Relaxed structures from a DFT study of the aqueous cleavage of the Si-O bond of Si(CH3)3-OSiH3 (a cluster model of a low-k organosilicate) by NH2O⁻; 3 further explicit waters

They can include metastable forms and fragments. Learned potentials proposed many of the starting structures.

The reactants' complex (3 C, 20 H, 1 N, 5 O and 2 Si atoms, charge -1, singlet), relaxed in B3LYP-D4 in a continuum of water:
31
pbc="F F F"
C 1.525 2.229 -0.682
Si -0.228 1.784 -0.249
C -1.133 3.232 0.502
C -1.154 1.12 -1.723
O -0.146 0.569 0.913
Si -1.137 -0.099 2.047
O -0.885 -3.316 0.116
N -0.821 -2.518 -1.065
O 1.42 -3.275 1.179
O 1.707 -1.566 -1.848
O 2.363 -0.901 0.824
H 1.535 3.061 -1.406
H 2.086 2.549 0.211
H 2.054 1.376 -1.137
H -0.615 3.605 1.401
H -1.195 4.06 -0.225
H -2.162 2.957 0.787
H -2.159 0.77 -1.434
H -1.274 1.908 -2.486
H -0.613 0.278 -2.183
H -1.611 0.944 2.991
H -2.317 -0.726 1.401
H -0.366 -1.121 2.788
H -1.464 -1.733 -0.924
H -1.241 -3.082 -1.81
H 1.292 -3.473 2.117
H 0.067 -3.286 0.541
H 0.812 -1.919 -1.589
H 2.075 -1.266 -0.988
H 1.998 -1.841 1.024
H 1.585 -0.32 0.907

The products' complex (3 C, 20 H, 1 N, 5 O and 2 Si atoms, charge -1, singlet), relaxed in B3LYP-D4 in a continuum of water:
31
pbc="F F F"
C -0.809 1.988 -2.733
Si -1.329 1.121 -1.17
C -0.49 1.822 0.334
C -3.181 1.084 -0.986
O 1.81 -1.168 1.961
Si 2.038 0.08 2.951
O -0.744 -0.483 -1.204
N -1.257 -1.267 -2.303
O 3.097 -3.446 2.223
O -0.681 -1.874 1.276
O 2.034 -0.831 -0.688
H 0.287 1.968 -2.849
H -1.262 1.523 -3.622
H -1.13 3.043 -2.702
H -0.768 1.265 1.243
H -0.791 2.874 0.474
H 0.606 1.792 0.232
H -3.573 2.112 -0.904
H -3.476 0.534 -0.077
H -3.663 0.606 -1.853
H 0.772 0.556 3.593
H 2.974 -0.24 4.077
H 2.622 1.276 2.263
H -0.42 -1.619 -2.777
H -1.683 -2.084 -1.856
H 2.621 -2.564 2.13
H 3.844 -3.388 1.609
H 0.238 -1.622 1.573
H -0.773 -1.412 0.419
H 1.993 -0.942 0.303
H 1.097 -0.707 -0.938

An intermediate (3 C, 20 H, 1 N, 5 O and 2 Si atoms, charge -1, singlet), relaxed in B3LYP-D4 in a continuum of water:
31
pbc="F F F"
C -0.709 0.116 2.163
Si 0.483 -0.272 0.743
C 1.51 1.117 -0.028
C 0.563 -2.012 -0.006
O 1.798 -0.662 1.959
Si 3.242 -1.382 1.951
O -0.922 0.244 -0.583
N -2.161 -0.455 -0.59
O -3.507 1.233 -2.307
O -1.589 2.81 -0.769
O -0.156 0.139 -3.128
H -0.213 0.833 2.839
H -1.676 0.551 1.873
H -0.904 -0.791 2.76
H 2.482 0.715 -0.359
H 1.042 1.625 -0.882
H 1.729 1.873 0.745
H 1.578 -2.171 -0.41
H 0.413 -2.776 0.775
H -0.141 -2.219 -0.826
H 4.095 -0.849 3.053
H 3.996 -1.179 0.678
H 3.149 -2.859 2.154
H -2.524 -0.453 0.37
H -1.96 -1.439 -0.804
H -2.999 2.013 -2.014
H -3.121 0.517 -1.724
H -0.843 3.261 -1.19
H -1.286 1.858 -0.669
H -0.947 0.422 -3.61
H -0.423 0.19 -2.164

A reactant or product on its own (3 C, 11 H, 1 N, 1 O and 1 Si atoms, singlet), relaxed in B3LYP-D4 in a continuum of water:
17
pbc="F F F"
C -0.91 -1.079 1.538
Si -0.149 -0.111 0.14
C -0.357 -0.983 -1.495
C -0.823 1.626 0.06
O 1.494 -0.067 0.562
N 2.304 0.648 -0.397
H -0.753 -0.574 2.505
H -0.481 -2.092 1.603
H -1.996 -1.18 1.38
H 0.057 -2.004 -1.456
H -1.428 -1.06 -1.748
H 0.143 -0.437 -2.31
H -0.335 2.211 -0.736
H -0.676 2.153 1.017
H -1.905 1.603 -0.154
H 3.034 -0.018 -0.665
H 2.782 1.366 0.155
